Relaxed crystal structures

PdCu3Ga8 (Pm-3m), relaxed in r2SCAN:
{"group": "Pm-3m", "cell": {"a": 5.793}, "sites": [["Pd", "1a", 0, 0, 0], ["Cu", "3c", 0, 0.5, 0.5], ["Ga", "8g", 0.2549, 0.2549, 0.2549]]}

PdCu3Ga8 (P4/mmm), relaxed in r2SCAN:
{"group": "P4/mmm", "cell": {"a": 5.697, "c": 5.742}, "sites": [["Pd", "1a", 0, 0, 0], ["Cu", "1c", 0.5, 0.5, 0], ["Cu", "2f", 0, 0.5, 0], ["Ga", "8r", 0.2538, 0.2538, 0.2837]]}

Ca2CuGa3 (Cm), relaxed in r2SCAN:
{"group": "Cm", "cell": {"a": 10.512, "b": 4.372, "c": 7.216, "beta": 132.99}, "sites": [["Ca", "2a", 0, 0, 0], ["Ca", "2a", 0.0935, 0, 0.5946], ["Cu", "2a", 0.3802, 0, 0.5711], ["Ga", "2a", 0.3845, 0, 0.1989], ["Ga", "2a", 0.7006, 0, 1.0043], ["Ga", "2a", 0.7188, 0, 0.4093]]}

PdCu3Ga8 (Pm-3m), relaxed in MS2:
{"group": "Pm-3m", "cell": {"a": 5.773}, "sites": [["Pd", "1a", 0, 0, 0], ["Cu", "3c", 0, 0.5, 0.5], ["Ga", "8g", 0.2547, 0.2547, 0.2547]]}

PdCu3Ga8 (P4/mmm), relaxed in MS2:
{"group": "P4/mmm", "cell": {"a": 5.646, "c": 5.759}, "sites": [["Pd", "1a", 0, 0, 0], ["Cu", "1c", 0.5, 0.5, 0], ["Cu", "2f", 0, 0.5, 0], ["Ga", "8r", 0.2534, 0.2534, 0.2845]]}

SrCu2Ga3 (P6/mmm), relaxed in r2SCAN:
{"group": "P6/mmm", "cell": {"a": 5.452, "c": 4.085}, "sites": [["Sr", "1a", 0, 0, 0], ["Cu", "2c", "1/3", "2/3", 0], ["Ga", "3g", 0.5, 0, 0.5]]}

LaCuGa2 (Cmcm), relaxed in r2SCAN:
{"group": "Cmcm", "cell": {"a": 4.337, "b": 17.521, "c": 4.284}, "sites": [["La", "4c", 0, 0.1096, 0.25], ["Cu", "4c", 0, 0.3236, 0.25], ["Ga", "4c", 0, 0.4624, 0.25], ["Ga", "4c", 0, 0.7506, 0.25]]}
